Relaxed structures: P63/mmc AgAlO2(10-10) on F-43m GaAs(110)

2 cells of AgAlO2(10-10) on 3 of GaAs(110), with [1-210] along [001]; the film is strained by −1.6% and −1.9% in the plane and +1.0% along its normal. The learned potential PET-MAD placed the film on the substrate, for up to three pairs of terminations. DFT then relaxed up to 6 Å on each side of the interface, with the rest of the substrate held and the rest of the film rigid, and the same atoms of each slab alone.

The interface (32 Ag, 32 Al, 36 As, 36 Ga and 64 O atoms), relaxed in r2SCAN+rVV10:
200
Lattice="0 5.6497 0 -11.9848 0 0 0 0 57.6" pbc="T T F"
As -7.998 1.229 6.995
As -4.003 1.229 6.995
As -0.008 1.229 6.995
Ga -9.995 2.421 7.664
Ga -6 2.421 7.664
Ga -2.005 2.421 7.664
Ga -7.991 0.015 9.148
Ga -3.996 0.015 9.148
Ga -0.001 0.015 9.148
As -9.99 4.246 9.248
As -5.995 4.246 9.248
As -2 4.246 9.248
As -7.991 1.387 11.214
As -3.996 1.387 11.214
As -0.001 1.387 11.214
Ga -9.987 2.811 11.246
Ga -5.992 2.811 11.246
Ga -1.998 2.811 11.246
Ga -7.99 0 13.227
Ga -3.995 0 13.227
Ga 0 0 13.227
As -9.987 4.237 13.227
As -5.992 4.237 13.227
As -1.997 4.237 13.227
As -7.99 1.412 15.225
As -3.995 1.412 15.225
As 0 1.412 15.225
Ga -9.987 2.825 15.225
Ga -5.992 2.825 15.225
Ga -1.997 2.825 15.225
Ga -7.99 0 17.223
Ga -3.995 0 17.223
Ga 0 0 17.223
As -9.987 4.237 17.223
As -5.992 4.237 17.223
As -1.997 4.237 17.223
As -7.99 1.412 19.22
As -3.995 1.412 19.22
As 0 1.412 19.22
Ga -9.987 2.825 19.22
Ga -5.992 2.825 19.22
Ga -1.997 2.825 19.22
Ga -7.99 0 21.217
Ga -3.995 0 21.217
Ga 0 0 21.217
As -9.987 4.237 21.217
As -5.992 4.237 21.217
As -1.997 4.237 21.217
As -7.99 1.412 23.215
As -3.995 1.412 23.215
As 0 1.412 23.215
Ga -9.987 2.825 23.215
Ga -5.992 2.825 23.215
Ga -1.997 2.825 23.215
Ga -11.983 0.015 25.245
Ga -3.995 0.015 25.245
As -9.995 4.241 25.21
As -5.982 4.241 25.21
As -1.996 4.228 25.196
Ga -7.988 5.62 25.157
As -7.987 1.463 27.091
Ga -9.984 2.848 27.219
Ga -5.991 2.849 27.22
Ga -1.995 2.761 27.159
As -11.941 1.418 27.283
As -4.035 1.419 27.283
Ga -7.987 5.356 28.68
As -1.994 4.305 28.969
Ga -11.826 5.411 29.097
Ga -4.147 5.412 29.097
As -9.844 4.056 29.349
As -6.13 4.057 29.351
O -11.748 0.06 31.09
O -4.222 0.063 31.09
Ag -1.992 2.8 31.087
Ag -1.992 0.044 31.299
O -11.866 2.81 31.287
O -4.104 2.813 31.287
Al -11.049 4.222 32.047
Al -4.919 4.225 32.049
Al -11.099 1.443 32.12
Al -4.869 1.446 32.121
Ag -7.984 0.009 32.717
Ag -7.983 2.834 32.733
O -10.05 0.012 32.822
O -5.917 0.015 32.824
O -10.025 2.827 32.862
O -5.942 2.831 32.864
Ag -1.991 1.447 33.708
Ag -1.991 4.237 33.704
O -11.911 4.258 33.725
O -4.056 4.261 33.725
O -11.914 1.409 33.77
O -4.052 1.412 33.77
Al -10.961 0.003 34.566
Al -5.005 0.007 34.567
Al -10.959 2.837 34.564
Al -5.007 2.84 34.565
Ag -7.983 1.419 35.331
Ag -7.983 4.245 35.328
O -10.035 1.419 35.387
O -5.931 1.422 35.388
O -10.037 4.246 35.383
O -5.928 4.25 35.385
O -11.911 0.006 36.228
O -4.054 0.01 36.228
Ag -1.99 0.009 36.221
O -11.91 2.835 36.223
O -4.054 2.839 36.223
Ag -1.99 2.834 36.229
Al -10.979 1.421 37.063
Al -4.986 1.425 37.064
Al -10.979 4.245 37.063
Al -4.986 4.249 37.064
O -10.043 0.01 37.899
O -5.921 0.011 37.899
O -10.043 2.835 37.899
Ag -7.981 2.824 37.897
O -5.921 2.836 37.899
Ag -7.981 5.649 37.897
O -11.913 1.42 38.736
O -4.05 1.427 38.737
Ag -1.988 1.413 38.741
O -11.913 4.245 38.736
Ag -1.988 4.238 38.741
O -4.05 4.252 38.737
Al -10.979 0.008 39.572
Al -4.986 0.012 39.573
Al -10.979 2.833 39.572
Al -4.986 2.837 39.573
O -10.043 1.423 40.408
Ag -7.981 1.411 40.406
O -5.921 1.423 40.409
O -10.043 4.248 40.408
Ag -7.981 4.236 40.406
O -5.921 4.248 40.409
O -11.913 0.007 41.245
O -4.05 0.015 41.247
O -11.913 2.832 41.245
O -4.05 2.84 41.247
Ag -1.988 0.001 41.25
Ag -1.988 2.826 41.25
Al -10.979 1.421 42.081
Al -4.986 1.425 42.082
Al -10.979 4.245 42.081
Al -4.986 4.249 42.082
O -10.043 0.01 42.917
O -5.921 0.011 42.918
O -10.043 2.835 42.917
Ag -7.981 2.824 42.915
O -5.921 2.836 42.918
Ag -7.981 5.649 42.915
O -11.913 1.42 43.755
O -4.05 1.427 43.756
Ag -1.988 1.413 43.759
O -11.913 4.245 43.755
Ag -1.988 4.238 43.759
O -4.05 4.252 43.756
Al -10.979 0.008 44.59
Al -4.986 0.012 44.591
Al -10.979 2.833 44.59
Al -4.986 2.837 44.591
O -10.051 1.42 45.418
Ag -7.981 1.414 45.443
O -5.914 1.423 45.419
O -10.051 4.245 45.418
Ag -7.981 4.239 45.443
O -5.914 4.248 45.419
O -11.926 0.008 46.263
O -4.038 0.012 46.264
Ag -1.989 0.003 46.299
O -11.926 2.833 46.263
O -4.038 2.836 46.264
Ag -1.989 2.828 46.299
Al -11 1.42 47.088
Al -4.965 1.424 47.087
Al -11 4.245 47.088
Al -4.965 4.249 47.087
O -10.038 0.008 47.868
O -5.927 0.011 47.867
O -10.038 2.833 47.868
O -5.927 2.836 47.867
Ag -7.982 0 47.98
Ag -7.982 2.825 47.98
O -11.899 1.421 48.839
O -4.067 1.423 48.841
O -11.899 4.245 48.839
O -4.067 4.248 48.841
Ag -1.99 1.415 48.854
Ag -1.99 4.24 48.854
Al -10.787 0.008 49.562
Al -5.178 0.012 49.562
Al -10.787 2.833 49.562
Al -5.178 2.837 49.562
O -10.072 1.42 50.428
O -5.895 1.423 50.428
O -10.072 4.245 50.428
O -5.895 4.248 50.428
Ag -7.983 1.419 50.622
Ag -7.983 4.244 50.622

The strained slab of P63/mmc AgAlO2(10-10) alone (32 Ag, 32 Al and 64 O atoms), relaxed in r2SCAN+rVV10:
128
Lattice="0 5.6497 0 -11.9848 0 0 0 0 33.6" pbc="T T F"
Ag -1.991 0.015 7.015
Ag -1.991 2.839 7.015
O -11.89 0.014 7.197
O -4.077 0.017 7.198
O -11.889 2.838 7.197
O -4.077 2.842 7.197
Al -11.172 1.426 8.062
Al -4.794 1.429 8.063
Al -11.172 4.251 8.063
Al -4.794 4.254 8.063
O -10.054 0.014 8.778
Ag -7.983 0.013 8.757
O -5.912 0.017 8.779
O -10.054 2.838 8.778
Ag -7.983 2.838 8.756
O -5.913 2.842 8.779
Ag -1.991 1.425 9.645
Ag -1.991 4.25 9.644
O -11.92 1.426 9.747
O -4.046 1.429 9.747
O -11.92 4.251 9.747
O -4.046 4.254 9.747
Al -10.957 0.013 10.535
Al -5.009 0.017 10.536
Al -10.957 2.839 10.535
Al -5.009 2.842 10.535
Ag -7.983 1.424 11.325
Ag -7.983 4.249 11.325
O -10.031 1.426 11.354
O -5.935 1.43 11.355
O -10.031 4.251 11.354
O -5.935 4.254 11.355
O -11.907 0.014 12.2
O -4.059 0.018 12.201
Ag -1.99 0.012 12.185
O -11.907 2.839 12.2
O -4.059 2.843 12.201
Ag -1.99 2.837 12.185
Al -10.979 1.427 13.036
Al -4.987 1.431 13.037
Al -10.979 4.252 13.036
Al -4.987 4.255 13.037
O -10.044 0.016 13.872
Ag -7.982 0.005 13.87
O -5.921 0.017 13.872
O -10.044 2.841 13.872
Ag -7.982 2.83 13.87
O -5.921 2.842 13.872
O -11.913 1.426 14.709
O -4.051 1.433 14.71
Ag -1.989 1.419 14.714
Ag -1.989 4.244 14.714
O -11.913 4.251 14.709
O -4.051 4.258 14.71
Al -10.979 0.014 15.545
Al -4.987 0.018 15.546
Al -10.979 2.839 15.545
Al -4.987 2.843 15.546
O -10.044 1.429 16.381
Ag -7.982 1.417 16.379
O -5.921 1.429 16.381
Ag -7.982 4.242 16.379
O -10.044 4.254 16.381
O -5.921 4.254 16.381
O -11.913 0.013 17.218
O -4.051 0.021 17.22
Ag -1.989 0.007 17.223
O -11.913 2.838 17.218
O -4.051 2.846 17.22
Ag -1.989 2.832 17.223
Al -10.979 1.427 18.054
Al -4.987 1.431 18.055
Al -10.979 4.252 18.054
Al -4.987 4.255 18.055
O -10.044 0.016 18.89
Ag -7.982 0.005 18.888
O -5.921 0.017 18.891
O -10.044 2.841 18.89
Ag -7.982 2.83 18.888
O -5.921 2.842 18.891
O -11.913 1.426 19.727
O -4.051 1.433 19.729
Ag -1.989 1.419 19.732
Ag -1.989 4.244 19.732
O -11.913 4.251 19.727
O -4.051 4.258 19.729
Al -10.979 0.014 20.563
Al -4.987 0.018 20.564
Al -10.979 2.839 20.563
Al -4.987 2.843 20.564
O -10.051 1.427 21.391
Ag -7.982 1.42 21.416
O -5.915 1.429 21.391
Ag -7.982 4.245 21.416
O -10.051 4.251 21.391
O -5.915 4.254 21.391
O -11.927 0.014 22.235
O -4.038 0.018 22.236
O -11.927 2.839 22.235
O -4.038 2.842 22.236
Ag -1.99 0.009 22.271
Ag -1.99 2.834 22.271
Al -11.001 1.426 23.06
Al -4.966 1.43 23.06
Al -11.001 4.251 23.06
Al -4.966 4.255 23.06
O -10.039 0.014 23.841
O -5.927 0.017 23.84
O -10.039 2.839 23.841
O -5.927 2.842 23.84
Ag -7.983 0.006 23.953
Ag -7.983 2.831 23.953
O -11.899 1.427 24.812
O -4.068 1.429 24.813
Ag -1.991 1.421 24.827
Ag -1.991 4.246 24.827
O -11.899 4.252 24.812
O -4.068 4.254 24.813
Al -10.788 0.014 25.534
Al -5.179 0.018 25.535
Al -10.788 2.839 25.534
Al -5.179 2.843 25.535
O -10.073 1.426 26.401
O -5.895 1.429 26.401
O -10.073 4.251 26.401
O -5.895 4.254 26.401
Ag -7.983 1.425 26.595
Ag -7.983 4.25 26.595
